Relaxed crystal structures

GeSiO4 (C2221), relaxed in r2SCAN:
{"group": "C222_1", "cell": {"a": 7.043, "b": 7.034, "c": 6.943}, "sites": [["Ge", "4b", 0, 0.1842, 0.25], ["Si", "4a", 0.3164, 0, 0], ["O", "8c", 0.1903, 0.0386, 0.1913], ["O", "8c", 0.4496, 0.1824, 0.9538]]}
